Relaxed structures from a DFT study of Se on Si's site in SiGe (F-43m)

They can include metastable forms and reference structures, such as a clean host or a free molecule. Learned potentials proposed many of the starting structures, and made any amorphous part.

A periodic cell (Ge128SeSi127, charge +2), relaxed in HSE06:
256
Lattice="-11.1025 11.1025 11.1025 11.1025 -11.1025 11.1025 11.1025 11.1025 -11.1025" pbc="T T T"
Si 9.713 9.72 -9.713
Ge 8.326 13.876 -8.327
Si 9.705 6.951 -6.93
Si 6.937 9.718 -6.939
Ge 5.553 8.325 -5.555
Ge 8.327 11.101 -5.552
Ge 8.323 5.554 -5.548
Ge 13.89 5.561 -5.542
Ge 11.103 8.333 -5.549
Si 4.159 4.164 -4.161
Si 9.705 4.173 -4.151
Si 15.265 4.163 -4.155
Si 6.936 6.942 -4.16
Si 12.484 6.943 -4.16
Si 9.714 9.718 -4.161
Si 6.942 12.496 -4.167
Ge 8.325 2.775 -2.77
Ge 13.88 2.778 -2.765
Ge 5.553 5.548 -2.777
Ge 11.103 5.553 -2.77
Ge 2.788 8.317 -2.785
Ge 8.33 8.325 -2.777
Ge 5.56 11.09 -2.785
Si 4.164 1.389 -1.388
Si 9.713 1.389 -1.382
Si 15.267 1.386 -1.382
Si 20.816 1.387 -1.388
Si 6.937 4.164 -1.384
Si 12.488 4.165 -1.382
Si 18.039 4.16 -1.388
Si 4.162 6.931 -1.387
Si 9.714 6.941 -1.384
Si 15.262 6.937 -1.388
Si 6.947 9.715 -1.387
Si 12.489 9.714 -1.388
Si 4.19 12.529 -1.415
Si 1.425 15.293 -1.415
Ge 2.88 10.997 -0.105
Ge 2.776 0.003 0
Ge 8.326 0 0.002
Ge 13.878 -0.001 0.003
Ge 19.428 0.002 0
Ge -0.001 2.773 0
Ge 5.551 2.773 0
Ge 11.101 2.776 0.003
Ge 16.654 2.776 0.002
Ge 2.777 5.54 -0.002
Ge 8.327 5.551 -0.001
Ge 13.878 5.552 0.002
Ge 5.56 8.317 -0.013
Ge 11.104 8.326 0
Ge 8.337 11.1 -0.002
Ge 5.579 13.879 -0.001
Ge 2.776 16.682 -0.001
Si 4.19 15.293 1.35
Si 4.164 -1.382 1.386
Si 9.713 -1.389 1.387
Si 15.266 -1.389 1.389
Si 1.387 1.388 1.388
Si 6.939 1.388 1.388
Si 12.49 1.388 1.388
Si 18.041 1.388 1.388
Si 4.164 4.158 1.39
Si 9.713 4.164 1.389
Si 15.266 4.164 1.387
Si 1.387 6.919 1.388
Si 6.942 6.935 1.394
Si 12.49 6.939 1.388
Si 4.19 9.687 1.426
Si 9.72 9.713 1.39
Se 1.387 12.49 1.388
Si 6.958 12.49 1.388
Si -1.416 15.293 1.426
Si 1.387 18.061 1.388
Ge 2.777 -2.765 2.778
Ge 8.327 -2.775 2.777
Ge 19.427 -2.77 2.775
Ge -0.001 0.003 2.776
Ge 5.551 0.002 2.776
Ge 11.101 -0.001 2.773
Ge 16.654 0 2.774
Ge 2.776 2.773 2.776
Ge 8.326 2.776 2.774
Ge 13.878 2.776 2.773
Ge -0.003 5.54 2.778
Ge 5.552 5.545 2.775
Ge 11.102 5.552 2.774
Ge -2.786 8.317 2.789
Ge 2.776 8.299 2.777
Ge 8.332 8.325 2.775
Ge 13.875 8.326 2.776
Ge 5.579 11.101 2.777
Ge -0.002 16.682 2.777
Ge -0.106 10.997 2.881
Ge 2.88 13.983 2.881
Si 4.162 -4.155 4.163
Si 15.262 -4.162 4.164
Si 1.386 -1.382 4.165
Si 6.937 -1.388 4.16
Si 12.488 -1.389 4.158
Si -1.389 1.389 4.164
Si 4.164 1.387 4.164
Si 9.713 1.386 4.158
Si 15.267 1.389 4.158
Si -4.162 4.164 4.16
Si 1.389 4.158 4.165
Si 6.94 4.16 4.164
Si 12.491 4.165 4.158
Si -1.388 6.931 4.163
Si 4.172 6.927 4.173
Si 9.717 6.937 4.164
Si 1.425 9.687 4.191
Si 6.951 9.705 4.173
Si -1.416 12.529 4.191
Si 4.19 12.452 4.191
Si 1.349 15.293 4.191
Ge 11.103 -2.777 5.546
Ge 8.324 0.001 5.546
Ge 13.88 -0.002 5.541
Ge 11.099 2.778 5.541
Ge 16.655 2.775 5.546
Ge 8.324 5.553 5.548
Ge 13.877 5.553 5.546
Ge 13.879 -5.552 5.551
Ge 8.33 -5.549 5.553
Ge 5.553 -2.772 5.553
Ge 2.775 0.002 5.552
Ge -0.001 2.773 5.552
Ge 5.55 2.777 5.551
Ge -2.778 5.548 5.553
Ge 2.774 5.545 5.553
Ge -5.555 8.325 5.553
Ge -0.014 8.317 5.561
Ge 5.553 8.324 5.554
Ge 11.101 8.327 5.551
Ge -2.786 11.09 5.561
Ge 2.776 11.101 5.58
Ge 8.332 11.103 5.553
Ge -0.002 13.879 5.58
Ge 5.56 13.891 5.561
Si 6.936 -4.166 6.936
Si 12.484 -4.167 6.936
Si 4.159 -1.388 6.937
Si 9.705 -1.397 6.927
Si 15.265 -1.387 6.931
Si 1.387 1.388 6.939
Si 6.935 1.382 6.936
Si 12.49 1.388 6.919
Si -1.385 4.164 6.937
Si 4.163 4.16 6.941
Si 9.715 4.163 6.931
Si 15.275 4.173 6.927
Si -4.161 6.942 6.936
Si 1.393 6.935 6.943
Si 6.941 6.936 6.942
Si 12.496 6.943 6.935
Si -6.939 9.718 6.937
Si -1.388 9.715 6.948
Si 9.717 9.714 6.941
Si -4.168 12.496 6.943
Si 6.942 12.484 6.943
Si 4.172 9.705 6.951
Si 1.387 12.49 6.959
Ge 8.327 -8.326 8.327
Ge 11.103 -5.557 8.325
Ge 5.553 -5.549 8.331
Ge 2.776 -2.775 8.327
Ge 8.323 -2.779 8.324
Ge 0.002 0 8.327
Ge 5.545 0.001 8.325
Ge 11.101 -0.001 8.299
Ge -2.77 2.775 8.325
Ge 2.773 2.776 8.327
Ge 8.317 2.788 8.317
Ge 13.879 2.777 8.299
Ge -5.549 5.554 8.324
Ge -0.002 5.551 8.327
Ge 5.547 5.553 8.325
Ge 11.089 5.561 8.317
Ge -2.778 8.325 8.331
Ge 2.774 8.325 8.333
Ge 8.324 8.33 8.325
Ge -5.552 11.101 8.327
Ge -0.003 11.1 8.338
Ge 5.552 11.103 8.333
Ge -8.328 13.876 8.327
Si 12.488 -6.945 9.713
Si 9.705 -4.176 9.706
Si 6.926 -1.397 9.706
Si 12.451 -1.415 9.688
Si 9.687 1.349 9.688
Si -1.383 1.389 9.713
Si 4.157 1.386 9.713
Si -4.152 4.173 9.706
Si 1.388 4.164 9.714
Si 6.93 4.163 9.716
Si -1.385 6.941 9.714
Si 4.163 6.937 9.718
Si 9.715 6.947 9.716
Si -6.931 6.951 9.706
Si -9.714 9.72 9.713
Si -4.162 9.718 9.714
Si 1.389 9.713 9.72
Si 6.94 9.714 9.718
Ge 10.997 2.881 10.998
Ge 8.324 -5.557 11.104
Ge 5.545 -2.777 11.104
Ge 11.101 -2.804 11.102
Ge 2.772 -0.001 11.102
Ge 8.298 -0.001 11.102
Ge 0.002 2.776 11.102
Ge 5.54 2.778 11.1
Ge -2.771 5.553 11.104
Ge 2.773 5.552 11.103
Ge 8.317 5.561 11.09
Ge -5.55 8.333 11.104
Ge -0.001 8.326 11.105
Ge 5.55 8.327 11.101
Ge 11.099 8.338 11.1
Si 9.713 -6.945 12.489
Si 6.935 -4.167 12.484
Si 4.157 -1.389 12.489
Si 9.687 -1.415 12.452
Si 1.387 1.388 12.49
Si 6.919 1.388 12.49
Si -1.383 4.165 12.489
Si 4.157 4.165 12.492
Si -4.16 6.943 12.484
Si 1.387 6.939 12.49
Si 6.935 6.943 12.496
Ge 5.55 -5.552 13.88
Ge 0.002 -0.001 13.879
Ge 5.54 -0.002 13.881
Ge -2.765 2.778 13.881
Ge 2.772 2.776 13.879
Ge 8.298 2.777 13.879
Ge -5.542 5.561 13.891
Ge 0.002 5.552 13.878
Ge 5.545 5.553 13.877
Ge 2.775 8.326 13.876
Si 4.163 -4.162 15.263
Si 1.388 -1.389 15.267
Si 6.93 -1.387 15.265
Si -1.383 1.386 15.268
Si 4.157 1.389 15.268
Si -4.156 4.163 15.265
Si 1.386 4.164 15.267
Si 6.926 4.173 15.275
Si -1.389 6.937 15.263
Ge 2.773 0 16.654
Ge 0.002 2.776 16.654
Ge 5.545 2.775 16.656
Si 1.387 1.388 18.042
Si -1.389 4.16 18.04
Ge 2.774 -2.77 19.428
Ge -0.001 0.002 19.429

A periodic cell (Ge128SeSi127, charge +1, net moment 1 μB), relaxed in HSE06:
256
Lattice="-11.1025 11.1025 11.1025 11.1025 -11.1025 11.1025 11.1025 11.1025 -11.1025" pbc="T T T"
Si 9.713 9.718 -9.713
Si 9.709 6.947 -6.933
Si 6.938 9.717 -6.938
Ge 5.551 8.326 -5.553
Ge 8.33 11.102 -5.555
Ge 5.553 13.878 -5.555
Ge 8.325 5.553 -5.549
Ge 13.883 5.563 -5.539
Ge 11.102 8.331 -5.549
Si 4.161 4.164 -4.162
Si 9.708 4.169 -4.155
Si 15.265 4.163 -4.159
Si 6.937 6.941 -4.161
Si 12.486 6.947 -4.155
Si 9.714 9.717 -4.162
Si 6.947 12.494 -4.171
Si 4.169 15.272 -4.171
Ge 2.775 2.775 -2.775
Ge 8.324 2.775 -2.771
Ge 13.88 2.777 -2.769
Ge 5.551 5.55 -2.776
Ge 11.102 5.553 -2.771
Ge 8.328 8.326 -2.776
Ge 5.563 11.097 -2.787
Si 4.161 1.389 -1.386
Si 9.713 1.389 -1.384
Si 15.266 1.387 -1.384
Si 6.937 4.164 -1.385
Si 12.489 4.164 -1.384
Si 18.04 4.161 -1.388
Si 4.162 6.935 -1.387
Si 9.714 6.94 -1.385
Si 15.263 6.938 -1.388
Si 6.942 9.715 -1.387
Si 4.189 12.514 -1.413
Ge 2.891 10.988 -0.114
Ge 2.774 0.001 0.001
Ge 8.326 0 0.002
Ge 13.877 0.001 0.002
Ge 19.429 0.001 0.001
Ge 0 2.774 0.001
Ge 5.551 2.775 0.001
Ge 11.103 2.775 0.002
Ge 16.653 2.775 0.002
Ge 2.777 5.545 -0.001
Ge 8.33 5.547 0
Ge 13.877 5.551 0.002
Ge -0.001 8.31 -0.001
Ge 5.563 8.315 -0.005
Ge 11.103 8.327 0.001
Ge 8.333 11.101 -0.001
Ge 5.568 13.879 -0.001
Ge 2.776 16.671 0
Si 4.164 -1.385 1.387
Si 9.716 -1.386 1.387
Si 15.264 -1.386 1.389
Si 1.387 1.388 1.388
Si 6.939 1.388 1.388
Si 12.49 1.388 1.388
Si 18.041 1.388 1.388
Si 4.164 4.16 1.389
Si 9.716 4.162 1.389
Si 15.264 4.162 1.387
Si 1.387 6.927 1.388
Si 6.947 6.931 1.392
Si 12.49 6.939 1.388
Si 4.189 9.688 1.412
Si 9.717 9.714 1.389
Se 1.387 12.49 1.388
Si 6.951 12.49 1.388
Si 4.188 15.291 1.364
Si 1.387 18.054 1.388
Ge 2.777 -2.769 2.778
Ge 8.33 -2.772 2.776
Ge 13.877 -2.776 2.775
Ge 19.427 -2.772 2.776
Ge 0 0.001 2.775
Ge 5.551 0.001 2.776
Ge 11.103 0.001 2.775
Ge 16.653 0 2.775
Ge -2.776 2.775 2.776
Ge 2.774 2.774 2.775
Ge 8.326 2.775 2.775
Ge 13.877 2.775 2.775
Ge -0.002 5.545 2.778
Ge 5.553 5.547 2.776
Ge 16.65 5.548 2.776
Ge 11.102 5.551 2.775
Ge 2.776 8.309 2.777
Ge 8.33 8.325 2.776
Ge 5.568 11.102 2.777
Ge -0.001 16.671 2.777
Ge -0.114 10.989 2.89
Ge 2.888 13.991 2.89
Si 4.162 -4.16 4.163
Si 15.263 -4.162 4.164
Si 1.386 -1.385 4.165
Si 6.938 -1.388 4.161
Si 12.489 -1.389 4.161
Si -1.386 1.389 4.162
Si 4.161 1.387 4.162
Si 9.713 1.387 4.161
Si 15.266 1.389 4.161
Si -4.163 4.164 4.161
Si 1.389 4.16 4.165
Si 6.94 4.161 4.164
Si 12.491 4.164 4.161
Si -1.388 6.935 4.163
Si 4.169 6.931 4.17
Si 9.717 6.938 4.164
Si 1.411 9.689 4.19
Si 6.947 9.709 4.17
Si -1.414 12.514 4.19
Si 4.189 12.466 4.19
Si 1.363 15.292 4.19
Ge 11.102 -2.778 5.548
Ge 8.324 0 5.548
Ge 13.879 -0.002 5.545
Ge 5.547 2.776 5.548
Ge 11.1 2.777 5.545
Ge 8.326 5.552 5.55
Ge 13.877 5.553 5.548
Ge 11.102 8.331 5.548
Ge 8.328 -5.551 5.552
Ge 5.551 -2.774 5.552
Ge 2.775 0.001 5.552
Ge 0 2.775 5.552
Ge -2.777 5.55 5.552
Ge 2.775 5.547 5.554
Ge -5.553 8.326 5.552
Ge -0.006 8.315 5.564
Ge 5.553 8.325 5.553
Ge -2.788 11.097 5.564
Ge 2.776 11.102 5.569
Ge 8.331 11.103 5.554
Ge -5.556 13.878 5.554
Ge -0.001 13.879 5.569
Ge 5.563 13.884 5.564
Si 6.937 -4.165 6.938
Si 12.486 -4.171 6.931
Si 4.161 -1.388 6.938
Si 9.709 -1.393 6.932
Si 15.265 -1.387 6.935
Si 1.387 1.388 6.939
Si 6.931 1.384 6.932
Si 12.49 1.388 6.927
Si -1.386 4.164 6.938
Si 4.163 4.161 6.941
Si 9.715 4.163 6.936
Si -4.162 6.941 6.938
Si 1.391 6.931 6.947
Si 6.941 6.937 6.941
Si 12.494 6.947 6.931
Si -6.939 9.717 6.938
Si -1.388 9.715 6.943
Si 4.169 9.709 6.948
Si 9.717 9.714 6.941
Si -4.172 12.494 6.947
Si 6.946 12.486 6.947
Si 1.387 12.49 6.952
Ge 8.33 -8.327 8.331
Ge 5.551 -5.551 8.329
Ge 11.102 -5.555 8.325
Ge 2.775 -2.772 8.331
Ge 8.325 -2.777 8.326
Ge 13.883 -2.788 8.315
Ge 0.001 0 8.327
Ge 5.547 0 8.325
Ge 11.101 -0.001 8.31
Ge -2.772 2.775 8.325
Ge 2.774 2.775 8.327
Ge 8.314 2.781 8.315
Ge 13.879 2.777 8.31
Ge -0.001 5.547 8.331
Ge -5.55 5.553 8.326
Ge 5.549 5.552 8.327
Ge 11.096 5.563 8.315
Ge -2.777 8.326 8.329
Ge 2.775 8.325 8.331
Ge 8.326 8.329 8.327
Ge -5.556 11.102 8.331
Ge -0.002 11.101 8.334
Ge 5.553 11.103 8.331
Si 9.716 -9.716 9.717
Si 12.489 -6.942 9.714
Si 9.709 -4.171 9.709
Si 1.386 -1.386 9.717
Si 6.931 -1.393 9.709
Si 12.466 -1.414 9.689
Si -1.385 1.389 9.714
Si 4.16 1.387 9.714
Si 9.688 1.364 9.689
Si -4.156 4.169 9.709
Si 1.388 4.162 9.717
Si 6.935 4.163 9.716
Si 12.513 4.19 9.689
Si -6.934 6.947 9.709
Si -1.386 6.94 9.715
Si 4.163 6.938 9.718
Si 9.715 6.943 9.716
Si -9.714 9.718 9.714
Si -4.163 9.717 9.715
Si 1.388 9.714 9.718
Si 6.94 9.714 9.718
Ge 10.987 2.891 10.989
Ge 8.324 -5.555 11.103
Ge 5.547 -2.778 11.103
Ge 2.774 0.001 11.104
Ge 8.309 -0.001 11.102
Ge 0.001 2.775 11.104
Ge 5.545 2.777 11.101
Ge -2.772 5.553 11.103
Ge 2.774 5.551 11.103
Ge 8.314 5.564 11.097
Ge -5.55 8.331 11.103
Ge 0 8.327 11.104
Ge 5.547 8.331 11.103
Ge 11.1 8.333 11.101
Si 9.713 -6.942 12.489
Si 6.931 -4.171 12.487
Si 4.16 -1.389 12.489
Si 9.689 -1.413 12.467
Si 1.387 1.388 12.491
Si 6.926 1.388 12.491
Si -1.385 4.164 12.49
Si 4.16 4.164 12.492
Si 9.688 4.19 12.514
Si -4.156 6.947 12.487
Si 1.387 6.939 12.491
Si 6.93 6.947 12.495
Ge 2.774 -2.776 13.878
Ge 8.315 -2.787 13.884
Ge 0.001 0.001 13.878
Ge 5.545 -0.002 13.88
Ge -2.77 2.778 13.88
Ge 2.774 2.775 13.878
Ge 8.309 2.777 13.879
Ge -5.54 5.563 13.884
Ge 0.001 5.551 13.878
Ge 5.547 5.553 13.878
Si 4.163 -4.162 15.264
Si 1.388 -1.386 15.264
Si 6.935 -1.387 15.266
Si -1.385 1.387 15.267
Si 4.16 1.389 15.267
Si -4.16 4.163 15.266
Si 1.386 4.162 15.264
Si 6.931 4.169 15.272
Si -1.389 6.938 15.264
Ge 2.774 0 16.654
Ge 0.001 2.775 16.654
Ge 2.775 5.547 16.65
Si 1.387 1.388 18.042
Si -1.389 4.161 18.041
Ge 2.775 -2.772 19.428
Ge 0 0.001 19.43

A periodic cell (Ge128SeSi127), relaxed in HSE06:
256
Lattice="-11.1025 11.1025 11.1025 11.1025 -11.1025 11.1025 11.1025 11.1025 -11.1025" pbc="T T T"
Si 9.714 9.715 -9.713
Ge 8.324 8.33 -8.326
Si 9.711 6.944 -6.936
Si 15.264 6.938 -6.94
Si 6.938 9.716 -6.938
Ge 8.326 5.552 -5.55
Ge 5.55 8.328 -5.551
Ge 8.333 11.104 -5.558
Ge 5.553 13.879 -5.554
Ge 13.877 5.564 -5.538
Ge 11.101 8.33 -5.549
Si 4.161 4.164 -4.163
Si 9.711 4.166 -4.159
Si 15.264 4.162 -4.164
Si 6.937 6.94 -4.162
Si 12.487 6.95 -4.152
Si 4.162 9.716 -4.162
Si 9.713 9.717 -4.162
Si 6.95 12.493 -4.175
Si 4.166 15.269 -4.167
Ge 2.774 2.776 -2.775
Ge 8.324 2.776 -2.773
Ge 13.879 2.777 -2.773
Ge 5.549 5.552 -2.774
Ge 11.101 5.554 -2.772
Ge 16.652 5.55 -2.776
Ge 8.326 8.328 -2.774
Ge 5.564 11.104 -2.789
Si 4.159 1.389 -1.384
Si 9.714 1.389 -1.387
Si 15.266 1.387 -1.387
Si 1.386 4.163 -1.388
Si 6.938 4.164 -1.386
Si 12.489 4.164 -1.387
Si 18.04 4.161 -1.388
Si 4.162 6.94 -1.386
Si 9.713 6.94 -1.386
Si 15.264 6.938 -1.388
Si 6.937 9.716 -1.386
Si 4.186 12.502 -1.411
Ge 2.897 10.981 -0.121
Ge 2.773 0.001 0.002
Ge 8.327 0.001 0
Ge 13.875 0.002 0.001
Ge 19.429 0 0.001
Ge 0.001 2.775 0.002
Ge 5.55 2.776 0.001
Ge 11.104 2.774 0.001
Ge 16.653 2.775 0
Ge 2.776 5.549 -0.001
Ge 8.333 5.544 0.002
Ge 13.877 5.551 0
Ge 5.564 8.313 0.002
Ge 11.102 8.327 0.001
Ge 8.328 11.101 -0.001
Ge 5.558 13.879 -0.001
Ge 2.776 16.661 -0.001
Si 4.163 -1.387 1.387
Si 9.718 -1.384 1.387
Si 15.261 -1.384 1.389
Si 1.387 1.388 1.388
Si 6.938 1.388 1.388
Si 12.49 1.388 1.388
Si 18.041 1.388 1.388
Si -1.389 4.162 1.387
Si 4.163 4.163 1.389
Si 9.718 4.159 1.389
Si 15.261 4.159 1.387
Si 1.387 6.934 1.388
Si 6.95 6.927 1.391
Si 12.49 6.939 1.388
Si 4.187 9.691 1.4
Si 9.715 9.714 1.389
Se 1.387 12.49 1.387
Si 6.944 12.49 1.388
Si 4.186 15.289 1.377
Si 1.387 18.047 1.388
Ge 2.776 -2.774 2.777
Ge 8.333 -2.769 2.775
Ge 13.877 -2.775 2.776
Ge 0.002 0.001 2.774
Ge 5.55 0 2.775
Ge 11.104 0.002 2.775
Ge 16.653 0 2.776
Ge -2.776 2.776 2.775
Ge 2.773 2.775 2.774
Ge 8.327 2.775 2.776
Ge 13.875 2.774 2.775
Ge -0.002 5.549 2.777
Ge 5.553 5.548 2.777
Ge 16.647 5.545 2.775
Ge 11.103 5.551 2.776
Ge 2.776 8.319 2.777
Ge 8.329 8.324 2.777
Ge 5.558 11.101 2.777
Ge -0.002 16.661 2.777
Ge -0.121 10.982 2.897
Ge 2.895 13.998 2.896
Si 9.713 -4.164 4.162
Si 15.264 -4.163 4.164
Si 1.386 -1.387 4.164
Si 6.938 -1.389 4.162
Si 12.489 -1.388 4.163
Si -1.384 1.389 4.16
Si 4.159 1.387 4.159
Si 9.714 1.387 4.163
Si 15.266 1.389 4.163
Si -4.163 4.164 4.162
Si 1.388 4.163 4.164
Si 6.939 4.162 4.164
Si 12.491 4.164 4.163
Si -1.387 6.94 4.163
Si 4.166 6.935 4.167
Si 9.716 6.938 4.165
Si -4.163 9.716 4.163
Si 1.399 9.691 4.187
Si 6.943 9.712 4.167
Si -1.412 12.502 4.187
Si 4.186 12.479 4.187
Si -4.168 15.269 4.166
Si 1.376 15.289 4.187
Si 6.937 15.265 4.163
Ge 11.101 -2.778 5.549
Ge 8.324 -0.001 5.549
Ge 13.879 -0.001 5.55
Ge 5.544 2.774 5.545
Ge 11.101 2.777 5.55
Ge 13.878 5.554 5.549
Ge 11.103 8.334 5.545
Ge 8.326 -5.552 5.551
Ge 5.55 -2.776 5.551
Ge 2.775 0 5.551
Ge 0 2.776 5.551
Ge 2.776 5.548 5.554
Ge -2.775 5.552 5.55
Ge 8.327 5.55 5.552
Ge -5.552 8.328 5.55
Ge 0.001 8.314 5.564
Ge 5.551 8.326 5.552
Ge -2.789 11.104 5.564
Ge 2.776 11.101 5.559
Ge 8.329 11.102 5.554
Ge -5.555 13.879 5.554
Ge -0.002 13.879 5.559
Ge 5.564 13.877 5.564
Si 6.937 -4.165 6.938
Si 12.487 -4.175 6.928
Si 4.161 -1.389 6.939
Si 9.711 -1.391 6.935
Si 1.387 1.388 6.939
Si 6.927 1.385 6.928
Si 12.49 1.388 6.934
Si -1.387 4.164 6.939
Si 4.164 4.162 6.94
Si 9.715 4.162 6.941
Si -4.163 6.94 6.938
Si 6.94 6.938 6.941
Si 12.492 6.951 6.928
Si -6.939 9.716 6.939
Si -1.387 9.716 6.938
Si 4.166 9.712 6.944
Si 9.716 9.714 6.94
Si 1.387 12.49 6.945
Si 1.39 6.927 6.951
Si -4.176 12.493 6.951
Si 6.95 12.487 6.951
Ge 8.333 -8.328 8.333
Ge 11.101 -5.554 8.325
Ge 2.774 -2.769 8.333
Ge 8.326 -2.776 8.326
Ge 13.876 -2.789 8.314
Ge -0.001 0.001 8.328
Ge 5.548 -0.001 8.325
Ge 11.101 -0.001 8.32
Ge -2.773 2.776 8.325
Ge 2.775 2.775 8.328
Ge 8.313 2.774 8.314
Ge 13.879 2.777 8.32
Ge 0.001 5.545 8.334
Ge -5.551 5.552 8.326
Ge 5.551 5.55 8.328
Ge 11.103 5.564 8.314
Ge -8.327 8.33 8.325
Ge -2.775 8.328 8.327
Ge 2.776 8.324 8.33
Ge 8.328 8.326 8.328
Ge -5.558 11.104 8.334
Ge -0.002 11.101 8.329
Ge 5.553 11.102 8.33
Si 9.718 -9.716 9.719
Si 9.711 -4.168 9.712
Si 1.386 -1.384 9.719
Si 6.934 -1.391 9.712
Si 12.479 -1.411 9.692
Si -1.388 1.389 9.715
Si 4.162 1.387 9.715
Si 9.691 1.377 9.692
Si -4.159 4.166 9.712
Si 1.388 4.159 9.719
Si 6.94 4.162 9.716
Si 12.501 4.187 9.692
Si -6.937 6.944 9.712
Si -1.387 6.94 9.714
Si 4.164 6.938 9.717
Si 9.715 6.938 9.716
Si -9.714 9.715 9.715
Si -4.163 9.717 9.714
Si 1.388 9.714 9.716
Si 6.939 9.714 9.717
Ge 10.98 2.898 10.981
Ge 8.324 -5.554 11.102
Ge 5.548 -2.778 11.102
Ge 11.101 -2.783 11.102
Ge 2.774 0.002 11.105
Ge 8.319 -0.001 11.102
Ge 0 2.774 11.105
Ge 5.549 2.777 11.102
Ge -2.773 5.554 11.102
Ge 2.775 5.551 11.103
Ge 8.313 5.564 11.104
Ge -5.549 8.33 11.102
Ge 0 8.327 11.103
Ge 5.544 8.334 11.104
Ge 11.101 8.329 11.102
Si 6.927 -4.175 12.488
Si 4.162 -1.388 12.49
Si 9.691 -1.411 12.479
Si 1.387 1.388 12.49
Si 6.933 1.388 12.491
Si -1.387 4.164 12.49
Si 4.162 4.164 12.492
Si 9.691 4.187 12.502
Si 1.387 6.939 12.491
Si -4.153 6.95 12.488
Si 6.927 6.951 12.493
Ge 2.775 -2.775 13.878
Ge 8.314 -2.788 13.877
Ge 0 0.002 13.876
Ge 5.549 -0.001 13.88
Ge -2.774 2.777 13.88
Ge 2.774 2.773 13.876
Ge 8.319 2.777 13.879
Ge -5.539 5.564 13.877
Ge -0.001 5.551 13.878
Ge 5.548 5.554 13.879
Si 4.163 -4.163 15.264
Si 1.388 -1.384 15.262
Si -1.387 1.387 15.267
Si 4.162 1.389 15.266
Si 1.386 4.159 15.262
Ge 2.774 5.545 16.647
Ge 2.775 0.001 16.654
Ge -0.001 2.775 16.654
Si 1.387 1.388 18.042
Si -1.389 4.162 18.041
Ge 0 0 19.43
